Relaxed point defects in Ba2Y2O5 (C2/m)

Each is one defect in a periodic cell, named by the atoms that it adds and removes. Nearby atoms may have rearranged, and its site needn't be the most stable one. Unless it was free, the lattice is the bulk crystal's, which may come from another functional.

Mn in place of one Y atom (Ba16MnO40Y15, charge -2, atomic moments summing to 4.2 μB), loosely relaxed in r2SCAN:
72
Lattice="3.9297 -8.5982 -5.8923 -3.9297 -8.5982 5.8923 -12.3456 0 0.0025" pbc="T T T"
Ba -3.927 -8.601 -5.75
O -4.712 -10.746 -4.269
O 1.407 -8.608 -4.291
O -4.709 -6.454 -4.268
O -8.042 -10.661 -3.606
O -1.833 -8.599 -3.644
O -8.032 -6.53 -3.606
Y -2.477 -10.747 -3.447
Y -2.478 -6.451 -3.445
Mn -8.73 -8.616 -3.29
Y 0.236 -12.907 -2.432
Y -5.948 -10.726 -2.435
Y 0.247 -8.598 -2.441
Y -5.961 -6.474 -2.446
Y 0.235 -4.292 -2.427
O -6.604 -12.889 -2.271
O -6.602 -4.304 -2.264
O -0.416 -10.749 -2.244
O -0.419 -6.446 -2.239
O -6.389 -8.601 -2.126
O -9.881 -12.917 -1.618
O -3.692 -10.761 -1.616
O -9.888 -8.597 -1.619
O -3.688 -6.433 -1.614
O -9.878 -4.275 -1.621
Ba -4.463 -12.911 -0.15
Ba -10.646 -10.75 -0.155
Ba -10.644 -6.442 -0.154
Ba -10.674 -15.091 -0.118
Ba -4.468 -8.594 -0.149
Ba -4.467 -4.286 -0.148
Ba -10.679 -2.091 -0.123
O -6.186 -15.044 -0.029
O -12.33 -12.92 0.02
O -6.169 -10.777 0.019
O -12.321 -8.601 0.004
O -6.172 -6.424 0.012
O -12.326 -4.272 0.028
O -6.183 -2.152 -0.012
Ba -7.87 -12.912 0.132
Ba -7.85 -8.605 0.094
Ba -7.871 -4.293 0.137
Ba -1.661 -15.143 0.2
Ba -1.679 -10.767 0.152
Ba -1.673 -6.437 0.159
Ba -1.672 -2.07 0.185
O -2.471 -12.918 1.63
O -8.651 -10.755 1.61
O -2.419 -8.604 1.598
O -8.647 -6.45 1.611
O -2.473 -4.282 1.626
O -5.763 -12.916 2.245
O -11.93 -10.762 2.244
O -5.774 -8.6 2.233
O -11.926 -6.435 2.248
O -5.762 -4.286 2.247
Y -12.575 -12.936 2.433
Y -6.406 -10.757 2.427
Y -12.566 -8.599 2.428
Y -6.405 -6.44 2.428
Y -12.581 -4.258 2.437
Y -9.876 -10.756 3.442
Y -3.715 -8.601 3.411
Y -9.876 -6.441 3.441
O -4.353 -10.765 3.588
O -10.51 -8.599 3.625
O -4.348 -6.435 3.59
O -7.639 -10.745 4.263
O -13.771 -8.593 4.268
O -7.63 -6.448 4.266
O -3.98 -8.603 5.641
Ba -8.426 -8.59 5.725

Mn in place of one Y atom (Ba16MnO40Y15, charge +1, atomic moments summing to 2.9 μB), loosely relaxed in r2SCAN:
72
Lattice="3.9297 -8.5982 -5.8923 -3.9297 -8.5982 5.8923 -12.3456 0 0.0025" pbc="T T T"
Ba -4.014 -8.598 -5.731
O -8.345 -8.599 -5.21
O 1.066 -8.597 -4.443
O -4.736 -10.764 -4.268
O -4.737 -6.426 -4.268
O -1.928 -8.6 -3.586
Y -2.507 -10.792 -3.475
O -8.027 -10.59 -3.494
O -8.028 -6.61 -3.492
Y -2.507 -6.406 -3.476
Mn -8.213 -8.599 -3.373
Y 0.116 -8.599 -2.558
Y 0.215 -12.956 -2.428
Y -5.941 -10.799 -2.413
Y -5.94 -6.4 -2.413
Y 0.214 -4.242 -2.428
O -6.627 -12.903 -2.317
O -0.42 -10.787 -2.292
O -6.627 -8.598 -2.328
O -0.421 -6.41 -2.292
O -6.627 -4.294 -2.316
O -9.46 -8.601 -2.03
O -9.888 -12.949 -1.626
O -3.699 -10.8 -1.627
O -3.699 -6.407 -1.627
O -9.889 -4.257 -1.626
Ba -10.624 -10.75 -0.221
Ba -4.471 -8.6 -0.243
Ba -10.625 -6.449 -0.219
Ba -10.696 -15.051 -0.091
Ba -4.469 -12.936 -0.138
O -6.196 -10.741 -0.073
O -12.18 -8.6 -0.102
O -6.195 -6.457 -0.073
Ba -4.469 -4.265 -0.139
Ba -10.696 -2.149 -0.091
O -6.244 -15.011 -0.022
O -6.243 -2.188 -0.022
O -12.297 -12.917 0.065
Ba -7.875 -12.877 0.127
Ba -1.658 -10.791 0.088
Ba -7.868 -8.598 0.083
Ba -1.658 -6.404 0.088
O -12.297 -4.281 0.065
Ba -7.875 -4.32 0.127
Ba -1.724 -15.163 0.354
Ba -1.725 -2.033 0.354
O -2.448 -8.595 1.482
O -2.486 -12.88 1.627
O -8.659 -10.711 1.613
O -8.658 -6.479 1.613
O -2.486 -4.312 1.627
O -11.949 -10.753 2.214
O -5.718 -8.6 2.162
O -11.949 -6.446 2.214
O -5.748 -12.845 2.264
O -5.748 -4.354 2.264
Y -12.587 -12.901 2.437
Y -12.576 -8.599 2.419
Y -12.587 -4.295 2.438
Y -6.434 -10.723 2.475
Y -6.433 -6.476 2.475
Y -3.66 -8.599 3.257
Y -9.907 -10.751 3.425
Y -9.907 -6.448 3.424
O -10.62 -8.599 3.613
O -4.356 -10.66 3.742
O -4.355 -6.537 3.741
O -13.92 -8.602 4.236
O -7.642 -10.741 4.285
O -7.641 -6.465 4.285
Ba -8.572 -8.6 5.647

Mn in place of one Y atom (Ba16MnO40Y15, charge +3, atomic moments summing to 1 μB), loosely relaxed in r2SCAN:
72
Lattice="3.9297 -8.5982 -5.8923 -3.9297 -8.5982 5.8923 -12.3456 0 0.0025" pbc="T T T"
Ba -3.923 -8.587 -5.738
O -8.581 -8.59 -5.574
O -4.637 -10.755 -4.299
O 1.568 -8.585 -4.26
O -4.64 -6.417 -4.298
Mn -9.098 -8.591 -3.65
O -1.767 -8.591 -3.663
Y -2.417 -10.774 -3.456
O -8.352 -10.168 -3.489
O -8.352 -7.018 -3.482
Y -2.417 -6.405 -3.458
Y 0.229 -12.959 -2.432
O -6.674 -12.798 -2.389
Y -5.761 -10.697 -2.404
Y 0.179 -8.589 -2.386
Y -5.76 -6.482 -2.402
O -6.673 -4.378 -2.389
Y 0.228 -4.218 -2.432
O -0.397 -10.776 -2.255
O -0.396 -6.4 -2.257
O -6.085 -8.589 -2.172
O -9.869 -8.597 -1.922
O -9.924 -12.974 -1.591
O -3.66 -10.789 -1.622
O -3.66 -6.398 -1.622
O -9.924 -4.213 -1.591
Ba -10.661 -10.772 -0.164
Ba -7.845 -8.587 -0.185
Ba -10.662 -6.408 -0.163
Ba -4.486 -12.878 -0.114
Ba -4.43 -8.59 -0.088
O 0.057 -8.589 -0.094
Ba -4.487 -4.304 -0.114
Ba -10.72 -15.113 -0.001
O -6.153 -15.01 -0.023
O -6.149 -10.747 -0.017
O -6.148 -6.433 -0.016
O -6.153 -2.168 -0.027
Ba -10.72 -2.068 -0.002
Ba -1.754 -14.971 0.119
Ba -7.881 -12.886 0.098
Ba -1.669 -10.731 0.141
Ba -1.669 -6.444 0.141
Ba -7.881 -4.292 0.099
O -12.328 -4.219 0.149
Ba -1.755 -2.205 0.116
O -12.327 -12.959 0.151
O -2.499 -12.835 1.631
O -8.642 -10.693 1.556
O -8.643 -6.475 1.557
O -2.499 -4.334 1.632
O -2.406 -8.584 1.652
O -5.729 -8.59 2.23
O -5.745 -12.846 2.254
O -11.977 -10.728 2.266
O -11.975 -6.45 2.264
O -5.744 -4.334 2.254
Y -6.453 -10.698 2.402
Y -6.452 -6.48 2.403
Y -12.635 -12.808 2.464
Y -12.613 -8.588 2.519
Y -12.635 -4.367 2.464
Y -9.884 -10.753 3.39
Y -3.694 -8.588 3.409
Y -9.883 -6.423 3.39
O -4.374 -10.692 3.72
O -10.512 -8.587 3.655
O -4.374 -6.484 3.722
O -7.709 -10.738 4.239
O -7.705 -6.449 4.239
O -13.881 -8.592 4.357
Ba -8.419 -8.589 5.702

Mn in place of one Y atom (Ba32MnO80Y31, charge -1, atomic moments summing to 4.7 μB), relaxed in r2SCAN:
144
Lattice="-7.8594 0 11.7846 -12.3456 8.5982 0.0025 -12.3456 -8.5982 0.0025" pbc="T T T"
O -12.324 -4.31 0.025
O -12.346 0 0.012
O -12.324 4.31 0.025
Ba -7.874 -4.32 0.12
Ba -14.038 -2.171 0.147
Ba -20.2 0 0.117
Ba -7.904 0 0.138
Ba -14.038 2.172 0.147
Ba -7.874 4.32 0.12
Ba -14.008 -6.588 0.237
Ba -14.007 6.588 0.237
O -2.717 0 1.487
O -14.814 -4.31 1.626
O -8.667 -2.159 1.621
O -20.987 -2.138 1.619
O -14.819 0 1.617
O -20.987 2.138 1.619
O -8.667 2.159 1.621
O -14.814 4.31 1.626
O -18.1 -4.296 2.247
O -18.1 4.296 2.247
O -11.927 -6.519 2.294
O -11.943 -2.161 2.264
O -18.093 0 2.251
O -5.827 0 2.255
O -11.943 2.161 2.264
O -11.927 6.519 2.294
Y -12.574 -4.34 2.433
Y -6.426 -2.153 2.427
Y -18.752 -2.15 2.432
Y -12.582 0 2.435
Y -18.752 2.15 2.432
Y -6.426 2.154 2.427
Y -12.574 4.34 2.434
Mn -24.721 0 2.699
Y -16.047 -4.305 3.449
Y -3.688 0 3.393
Y -16.047 4.305 3.449
Y -9.889 -2.159 3.458
Y -22.213 -2.141 3.458
Y -16.045 0 3.453
Y -22.213 2.141 3.458
Y -9.889 2.159 3.458
O -16.708 -6.449 3.622
O -10.53 -4.308 3.633
O -16.695 -2.15 3.632
O -10.532 0 3.631
O -16.694 2.15 3.632
O -10.53 4.308 3.633
O -16.708 6.449 3.622
O -22.767 0 3.722
O -26.134 0 4.21
O -13.804 -4.302 4.273
O -19.966 -2.159 4.277
O -7.645 -2.158 4.268
O -13.81 0 4.273
O -19.966 2.16 4.277
O -7.645 2.159 4.268
O -13.804 4.302 4.273
Ba -14.574 -6.47 5.725
Ba -8.422 0 5.747
Ba -14.574 6.47 5.725
Ba -20.762 -4.304 5.772
Ba -14.59 -2.156 5.751
Ba -20.76 0 5.766
Ba -14.59 2.156 5.751
Ba -20.762 4.305 5.772
O -16.283 -4.302 5.881
O -22.438 -2.16 5.911
O -10.118 -2.153 5.887
O -28.592 0 5.891
O -16.284 0 5.887
O -22.438 2.16 5.912
O -10.118 2.154 5.887
O -16.283 4.302 5.881
Ba -17.961 -6.458 6.007
Ba -11.797 -4.3 6.028
Ba -17.971 -2.154 6.024
Ba -24.141 0 6.005
Ba -11.797 0 6.034
Ba -17.971 2.155 6.024
Ba -11.797 4.3 6.028
Ba -17.961 6.458 6.007
O -18.754 -4.304 7.514
O -12.593 -2.152 7.51
O -24.916 -2.144 7.507
O -18.75 0 7.521
O -6.383 0 7.47
O -24.916 2.144 7.508
O -12.593 2.152 7.51
O -18.754 4.303 7.514
O -15.844 -6.449 8.13
O -15.876 -2.157 8.139
O -9.711 0 8.129
O -15.876 2.157 8.139
O -15.844 6.45 8.13
O -22.041 -4.295 8.154
O -22.024 0 8.16
O -22.041 4.296 8.155
Y -16.519 -4.313 8.319
Y -22.678 -2.149 8.331
Y -28.841 0 8.314
Y -16.522 0 8.326
Y -22.678 2.15 8.331
Y -16.519 4.313 8.319
Y -10.342 -2.154 8.356
Y -10.342 2.155 8.356
Y -26.141 -2.151 9.34
Y -13.827 -2.159 9.338
Y -7.646 0 9.314
Y -26.141 2.151 9.34
Y -13.827 2.159 9.338
Y -19.978 -4.319 9.363
Y -19.976 0 9.362
Y -19.978 4.319 9.363
O -20.639 -6.44 9.494
O -14.461 -4.304 9.512
O -20.626 -2.155 9.543
O -26.782 0 9.517
O -14.49 0 9.504
O -20.626 2.155 9.543
O -14.461 4.305 9.512
O -20.639 6.44 9.494
O -30.051 0 10.149
O -17.738 -4.325 10.161
O -23.906 -2.156 10.167
O -11.58 -2.153 10.169
O -17.744 0 10.168
O -23.906 2.156 10.167
O -11.58 2.154 10.169
O -17.738 4.325 10.162
Ba -24.666 -4.331 11.646
Ba -24.678 0 11.644
Ba -12.436 0 11.592
O -7.897 0 11.559
Ba -24.665 4.331 11.646
Ba -18.548 -6.502 11.673
Ba -18.524 -2.172 11.656
Ba -18.524 2.172 11.656
Ba -18.548 6.502 11.673
O -14.085 -2.17 11.764
O -26.375 -2.149 11.777
O -26.375 2.149 11.777
O -14.085 2.17 11.764

Mn in place of one Y atom (Ba16MnO40Y15, charge +2, atomic moments summing to 2 μB), relaxed in HSE06:
72
Lattice="3.9297 -8.5982 -5.8923 -3.9297 -8.5982 5.8923 -12.3456 0 0.0025" pbc="T T T"
Ba -4.008 -8.599 -5.721
O -8.305 -8.599 -5.057
O 1.038 -8.599 -4.42
O -4.728 -10.81 -4.292
O -4.729 -6.385 -4.292
O -1.975 -8.599 -3.586
Y -2.514 -10.813 -3.487
Y -2.513 -6.386 -3.487
O -7.995 -10.573 -3.449
O -7.996 -6.628 -3.448
Mn -8.117 -8.599 -3.337
Y 0.023 -8.599 -2.569
O -6.565 -8.599 -2.512
Y 0.201 -12.959 -2.438
Y -5.906 -10.861 -2.436
Y -5.906 -6.337 -2.436
Y 0.201 -4.238 -2.437
O -6.624 -12.926 -2.33
O -0.447 -10.803 -2.293
O -0.446 -6.395 -2.293
O -6.624 -4.272 -2.33
O -9.37 -8.6 -2.213
O -9.899 -12.946 -1.613
O -3.699 -10.824 -1.639
O -3.699 -6.377 -1.64
O -9.9 -4.255 -1.613
Ba -4.452 -8.599 -0.266
Ba -10.671 -10.803 -0.158
O -12.121 -8.6 -0.157
Ba -10.671 -6.396 -0.159
Ba -10.689 -15.024 -0.105
Ba -4.474 -12.94 -0.129
O -6.212 -10.69 -0.143
O -6.212 -6.509 -0.142
Ba -4.475 -4.259 -0.129
Ba -10.689 -2.175 -0.104
O -6.234 -15.002 -0.021
O -6.235 -2.196 -0.022
O -12.307 -12.931 0.096
Ba -7.85 -12.845 0.11
Ba -1.667 -10.799 0.083
Ba -7.852 -8.599 0.102
Ba -1.667 -6.398 0.083
Ba -7.85 -4.352 0.11
O -12.307 -4.268 0.095
Ba -1.732 -15.161 0.387
Ba -1.732 -2.037 0.386
O -2.434 -8.599 1.459
O -2.496 -12.882 1.634
O -8.651 -10.68 1.627
O -8.651 -6.516 1.627
O -2.496 -4.314 1.634
O -5.728 -8.599 2.136
O -11.969 -10.746 2.226
O -11.969 -6.453 2.225
O -5.75 -12.818 2.253
O -5.751 -4.381 2.252
Y -12.585 -8.599 2.438
Y -12.596 -12.881 2.46
Y -6.441 -10.71 2.509
Y -6.441 -6.489 2.51
Y -12.597 -4.317 2.459
Y -3.661 -8.599 3.211
Y -9.912 -10.733 3.438
Y -9.912 -6.464 3.438
O -10.639 -8.599 3.631
O -4.353 -10.639 3.763
O -4.353 -6.559 3.763
O -13.956 -8.6 4.236
O -7.636 -10.733 4.307
O -7.636 -6.468 4.307
Ba -8.581 -8.599 5.661

Mn in place of one Y atom (Ba16MnO40Y15, charge +1, atomic moments summing to 2.9 μB), relaxed in HSE06:
72
Lattice="3.9297 -8.5982 -5.8923 -3.9297 -8.5982 5.8923 -12.3456 0 0.0025" pbc="T T T"
Ba -4.003 -8.599 -5.743
O -8.342 -8.599 -5.206
O 1.056 -8.598 -4.457
O -4.739 -10.767 -4.267
O -4.739 -6.428 -4.267
O -1.933 -8.599 -3.591
Y -2.508 -10.788 -3.47
O -8.026 -10.588 -3.488
O -8.026 -6.613 -3.487
Y -2.508 -6.411 -3.47
Mn -8.211 -8.599 -3.367
Y 0.113 -8.599 -2.574
Y 0.216 -12.954 -2.433
Y -5.941 -10.8 -2.414
Y -5.94 -6.398 -2.414
Y 0.216 -4.244 -2.433
O -6.627 -12.902 -2.32
O -0.42 -10.786 -2.291
O -6.633 -8.599 -2.322
O -0.42 -6.411 -2.291
O -6.627 -4.296 -2.32
O -9.449 -8.6 -2.018
O -9.888 -12.946 -1.624
O -3.698 -10.796 -1.625
O -3.698 -6.405 -1.625
O -9.889 -4.255 -1.624
Ba -10.637 -10.763 -0.204
Ba -4.47 -8.599 -0.229
Ba -10.637 -6.436 -0.204
Ba -10.706 -15.052 -0.084
Ba -4.476 -12.934 -0.132
O -6.191 -10.74 -0.071
O -12.166 -8.599 -0.108
O -6.191 -6.458 -0.071
Ba -4.477 -4.265 -0.133
Ba -10.706 -2.147 -0.084
O -6.243 -15.011 -0.021
O -6.243 -2.188 -0.021
O -12.305 -12.924 0.065
Ba -7.865 -12.878 0.118
Ba -1.649 -10.789 0.086
Ba -7.851 -8.599 0.091
Ba -1.649 -6.408 0.086
O -12.305 -4.275 0.065
Ba -7.865 -4.32 0.118
Ba -1.719 -15.17 0.346
Ba -1.719 -2.027 0.345
O -2.444 -8.599 1.48
O -2.489 -12.882 1.627
O -8.659 -10.717 1.613
O -8.659 -6.478 1.613
O -2.489 -4.314 1.627
O -11.955 -10.752 2.217
O -5.719 -8.599 2.167
O -11.955 -6.447 2.217
O -5.75 -12.846 2.267
O -5.75 -4.352 2.267
Y -12.59 -12.898 2.444
Y -12.57 -8.599 2.416
Y -12.591 -4.301 2.443
Y -6.432 -10.724 2.479
Y -6.432 -6.474 2.479
Y -3.656 -8.599 3.245
Y -9.911 -10.752 3.418
Y -9.912 -6.445 3.417
O -10.614 -8.599 3.606
O -4.347 -10.658 3.732
O -4.347 -6.539 3.731
O -13.92 -8.6 4.227
O -7.646 -10.739 4.28
O -7.646 -6.462 4.28
Ba -8.583 -8.599 5.647

Mn in place of one Y atom (Ba16MnO40Y15, atomic moments summing to 3.8 μB), relaxed in HSE06:
72
Lattice="3.9297 -8.5982 -5.8923 -3.9297 -8.5982 5.8923 -12.3456 0 0.0025" pbc="T T T"
Ba -3.962 -8.599 -5.738
O -8.351 -8.599 -5.432
O 1.272 -8.598 -4.415
O -4.715 -10.769 -4.275
O -4.715 -6.427 -4.275
O -1.855 -8.599 -3.617
Y -2.465 -10.771 -3.455
O -8.144 -10.581 -3.493
Mn -8.671 -8.6 -3.518
O -8.144 -6.619 -3.493
Y -2.466 -6.427 -3.455
Y 0.254 -8.599 -2.521
Y 0.237 -12.949 -2.43
Y -5.916 -10.728 -2.424
Y -5.916 -6.47 -2.424
Y 0.237 -4.249 -2.43
O -6.625 -12.888 -2.311
O -0.387 -10.772 -2.276
O -0.387 -6.426 -2.276
O -6.625 -4.31 -2.31
O -6.269 -8.599 -2.172
O -9.733 -8.6 -1.887
O -9.89 -12.952 -1.614
O -3.671 -10.796 -1.62
O -3.672 -6.405 -1.62
O -9.89 -4.25 -1.614
Ba -10.631 -10.752 -0.182
Ba -4.451 -8.6 -0.19
Ba -10.631 -6.447 -0.182
Ba -4.484 -12.906 -0.134
Ba -4.484 -4.293 -0.135
Ba -10.715 -15.086 -0.037
O -6.2 -15.024 -0.009
O -6.17 -10.772 -0.009
O -12.229 -8.6 -0.042
Ba -7.828 -8.599 -0.036
O -6.17 -6.427 -0.009
O -6.2 -2.174 -0.009
Ba -10.715 -2.113 -0.038
O -12.321 -12.931 0.059
Ba -7.866 -12.905 0.117
Ba -1.635 -10.77 0.108
Ba -1.636 -6.427 0.109
O -12.322 -4.268 0.059
Ba -7.866 -4.293 0.117
Ba -1.719 -15.102 0.227
Ba -1.72 -2.095 0.227
O -2.487 -12.872 1.622
O -8.654 -10.718 1.592
O -2.417 -8.598 1.563
O -8.654 -6.478 1.592
O -2.487 -4.323 1.622
O -11.94 -10.755 2.235
O -5.709 -8.6 2.203
O -11.94 -6.444 2.235
O -5.737 -12.863 2.275
O -5.737 -4.335 2.275
Y -6.427 -10.722 2.427
Y -12.558 -8.6 2.438
Y -6.427 -6.477 2.427
Y -12.591 -12.924 2.456
Y -12.591 -4.275 2.455
Y -3.646 -8.599 3.32
Y -9.888 -10.758 3.418
Y -9.888 -6.44 3.418
O -10.565 -8.599 3.629
O -4.334 -10.682 3.706
O -4.334 -6.516 3.706
O -7.649 -10.741 4.252
O -13.869 -8.6 4.266
O -7.648 -6.46 4.252
Ba -8.506 -8.599 5.702

Mn in place of one Y atom (Ba16MnO40Y15, charge -1, atomic moments summing to 4.7 μB), relaxed in HSE06:
72
Lattice="3.9297 -8.5982 -5.8923 -3.9297 -8.5982 5.8923 -12.3456 0 0.0025" pbc="T T T"
Ba -3.938 -8.599 -5.77
O 1.203 -8.599 -4.404
O -4.716 -10.738 -4.266
O -4.716 -6.457 -4.267
O -7.985 -10.687 -3.608
O -1.879 -8.6 -3.63
O -7.983 -6.512 -3.61
Y -2.487 -10.744 -3.443
Y -2.486 -6.454 -3.443
Mn -8.446 -8.599 -3.158
Y 0.25 -8.599 -2.491
Y 0.238 -12.906 -2.432
Y -5.939 -10.747 -2.43
Y -5.938 -6.451 -2.43
Y 0.237 -4.293 -2.432
O -6.597 -12.892 -2.276
O -0.419 -10.748 -2.251
O -6.598 -4.306 -2.276
O -6.482 -8.599 -2.154
O -0.42 -6.451 -2.25
O -9.866 -12.909 -1.622
O -3.688 -10.769 -1.606
O -9.87 -8.6 -1.645
O -3.687 -6.433 -1.606
O -9.867 -4.292 -1.622
Ba -10.653 -10.735 -0.153
Ba -10.654 -6.464 -0.154
Ba -10.685 -15.081 -0.118
Ba -4.462 -12.928 -0.126
Ba -4.49 -8.599 -0.131
Ba -4.461 -4.272 -0.126
Ba -10.686 -2.117 -0.116
O -6.205 -15.034 -0.031
O -12.322 -12.909 0.018
O -6.17 -10.772 0.008
O -12.313 -8.6 0.028
O -6.171 -6.425 0.007
O -12.322 -4.289 0.019
O -6.205 -2.165 -0.03
Ba -7.856 -12.904 0.123
Ba -1.668 -10.759 0.138
Ba -7.853 -8.599 0.145
Ba -1.668 -6.438 0.14
Ba -7.857 -4.293 0.124
Ba -1.648 -15.186 0.228
Ba -1.648 -2.01 0.228
O -2.468 -12.914 1.628
O -8.656 -10.752 1.613
O -2.446 -8.598 1.582
O -8.656 -6.444 1.613
O -2.468 -4.28 1.628
O -5.781 -8.599 2.246
O -5.756 -12.918 2.254
O -11.93 -10.767 2.253
O -11.93 -6.432 2.254
O -5.756 -4.28 2.255
Y -12.573 -12.933 2.429
Y -12.568 -8.599 2.424
Y -12.572 -4.267 2.429
Y -6.396 -10.767 2.453
Y -6.396 -6.432 2.452
Y -9.888 -10.764 3.433
Y -3.716 -8.599 3.417
Y -9.888 -6.435 3.433
O -4.35 -10.766 3.582
O -10.531 -8.599 3.593
O -4.351 -6.433 3.582
O -7.629 -10.766 4.27
O -13.774 -8.601 4.264
O -7.628 -6.435 4.27
O -3.975 -8.599 5.64
Ba -8.497 -8.599 5.687
